Relaxed surfaces of LiS2Sc5P4 (R-3m)

Miller indices refer to the conventional cell with roughly a = 3.7 Å, c = 55.8 Å. A slab's termination, or an adsorbate's site, needn't be the most stable one. Unless it was free, the lattice is the bulk crystal's, which may come from another functional.

A (0001) slab (1 Li, 4 P, 2 S and 5 Sc atoms), relaxed in r2SCAN with the first 6 atoms held:
12
Lattice="3.7262 0 0 -1.8631 3.2269 0 0 0 31.8788" pbc="T T F"
P 1.863 1.076 12.118
Sc 0 2.151 13.665
P 0 0 15.214
Sc 1.863 1.076 16.761
P 0 2.151 18.308
Sc 0 0 19.856
Li 0 0 7.891
S 0 2.151 8.98
Sc 0 0 10.672
P 1.863 1.076 21.342
Sc 0 2.151 23.062
S 0 0 24.301

A (0 1 -1 14) slab (5 Li, 20 P, 10 S and 25 Sc atoms), relaxed in r2SCAN:
60
Lattice="3.7262 0 0 0 23.9485 0 0 0 26.2163" pbc="T T F"
S 0 6.513 7.446
P 0 10.127 7.602
Sc 1.863 8.221 7.65
Sc 1.863 11.962 7.897
P 0 13.844 7.878
Sc 1.863 15.685 8.186
P 0 17.554 8.175
Sc 1.863 19.395 8.488
P 0 21.25 8.476
Li 0 3.239 8.637
S 0 0.884 8.768
Sc 1.863 23.098 8.818
S 1.863 4.272 9.893
Sc 0 6.13 9.943
P 1.863 8.012 10.199
Sc 0 9.903 10.305
P 1.863 11.765 10.47
Sc 0 13.635 10.59
Li 1.863 1.496 10.672
P 1.863 15.499 10.761
Sc 0 17.361 10.891
P 1.863 19.225 11.064
Sc 0 21.095 11.19
S 1.863 22.903 11.324
S 0 2.247 12.437
Sc 1.863 4.063 12.498
P 0 5.945 12.651
Sc 1.863 7.824 12.815
P 0 9.699 12.965
Sc 1.863 11.573 13.108
Li 0 23.547 13.108
P 0 13.447 13.252
Sc 1.863 15.323 13.401
P 0 17.201 13.566
Sc 1.863 19.084 13.719
S 0 20.899 13.78
S 1.863 0.244 14.893
Sc 0 2.051 15.026
P 1.863 3.921 15.153
Sc 0 5.786 15.325
P 1.863 7.647 15.456
Li 1.863 21.65 15.544
Sc 0 9.511 15.626
P 1.863 11.382 15.746
Sc 0 13.244 15.911
P 1.863 15.134 16.018
Sc 0 17.016 16.274
S 1.863 18.875 16.323
Sc 1.863 0.048 17.398
S 0 22.262 17.448
Li 0 19.908 17.579
P 0 1.897 17.741
Sc 1.863 3.752 17.728
P 0 5.592 18.041
Sc 1.863 7.461 18.031
P 0 9.302 18.338
Sc 1.863 11.184 18.319
P 0 13.02 18.615
Sc 1.863 14.925 18.566
S 0 16.633 18.771
